Relaxed crystal structures

SbSI (Pnma), relaxed in optB86b-vdW:
{"group": "Pnma", "cell": {"a": 8.527, "b": 4.08, "c": 10.258}, "sites": [["Sb", "4c", 0.1221, 0.25, 0.1235], ["S", "4c", 0.3424, 0.25, 0.4535], ["I", "4c", 0.0117, 0.25, 0.6726]]}

SbSI (Pnma), relaxed in optB86b-vdW:
{"group": "Pnma", "cell": {"a": 16.625, "b": 4.101, "c": 5.449}, "sites": [["Sb", "4c", 0.0963, 0.25, 0.9397], ["S", "4c", 0.9878, 0.25, 0.2553], ["I", "4c", 0.8234, 0.25, 0.6961]]}

SbSeI (Pnma), relaxed in optB86b-vdW:
{"group": "Pnma", "cell": {"a": 16.32, "b": 4.167, "c": 5.934}, "sites": [["Sb", "4c", 0.1028, 0.25, 0.9694], ["Se", "4c", 0.9801, 0.25, 0.2604], ["I", "4c", 0.8193, 0.25, 0.6911]]}

SbSeI (Pnma), relaxed in r2SCAN+D4:
{"group": "Pnma", "cell": {"a": 8.869, "b": 4.147, "c": 10.628}, "sites": [["Sb", "4c", 0.1121, 0.25, 0.1292], ["Se", "4c", 0.3353, 0.25, 0.4564], ["I", "4c", 0.0185, 0.25, 0.6772]]}

SbSeI (Pnma), relaxed in r2SCAN+D4:
{"group": "Pnma", "cell": {"a": 16.539, "b": 4.17, "c": 6.008}, "sites": [["Sb", "4c", 0.1008, 0.25, 0.9714], ["Se", "4c", 0.981, 0.25, 0.2524], ["I", "4c", 0.8213, 0.25, 0.7027]]}

SbSeBr (Pnma), relaxed in optB86b-vdW:
{"group": "Pnma", "cell": {"a": 14.599, "b": 4.048, "c": 6.343}, "sites": [["Sb", "4c", 0.1123, 0.25, 0.9952], ["Se", "4c", 0.9662, 0.25, 0.2538], ["Br", "4c", 0.8115, 0.25, 0.7077]]}

SbTeI (Pnma), relaxed in optB86b-vdW:
{"group": "Pnma", "cell": {"a": 15.237, "b": 4.263, "c": 6.971}, "sites": [["Sb", "4c", 0.1125, 0.25, 0.9992], ["Te", "4c", 0.9602, 0.25, 0.257], ["I", "4c", 0.8046, 0.25, 0.7089]]}

RbSbSe (Pnma), relaxed in optB86b-vdW:
{"group": "Pnma", "cell": {"a": 10.171, "b": 4.434, "c": 9.641}, "sites": [["Sb", "4c", 0.0941, 0.25, 0.021], ["Se", "4c", 0.122, 0.25, 0.2842], ["Rb", "4c", 0.6329, 0.25, 0.8494]]}

SbSeI (Pnma), relaxed in optB86b-vdW:
{"group": "Pnma", "cell": {"a": 10.294, "b": 4.135, "c": 9.529}, "sites": [["Sb", "4c", 0.141, 0.25, 0.9119], ["Se", "4c", 0.0304, 0.25, 0.1662], ["I", "4c", 0.6657, 0.25, 0.947]]}

SbSI (Pnma), relaxed in optB86b-vdW:
{"group": "Pnma", "cell": {"a": 10.177, "b": 4.072, "c": 9.389}, "sites": [["Sb", "4c", 0.1362, 0.25, 0.9137], ["S", "4c", 0.0271, 0.25, 0.1555], ["I", "4c", 0.666, 0.25, 0.951]]}

SbTeI (Pnma), relaxed in optB86b-vdW:
{"group": "Pnma", "cell": {"a": 10.344, "b": 4.272, "c": 9.887}, "sites": [["Sb", "4c", 0.1502, 0.25, 0.909], ["Te", "4c", 0.0353, 0.25, 0.1749], ["I", "4c", 0.6628, 0.25, 0.9427]]}

SbSBr (Pnma), relaxed in optB86b-vdW:
{"group": "Pnma", "cell": {"a": 8.251, "b": 3.95, "c": 9.807}, "sites": [["Sb", "4c", 0.1241, 0.25, 0.1326], ["S", "4c", 0.3358, 0.25, 0.4517], ["Br", "4c", 0.0147, 0.25, 0.6755]]}
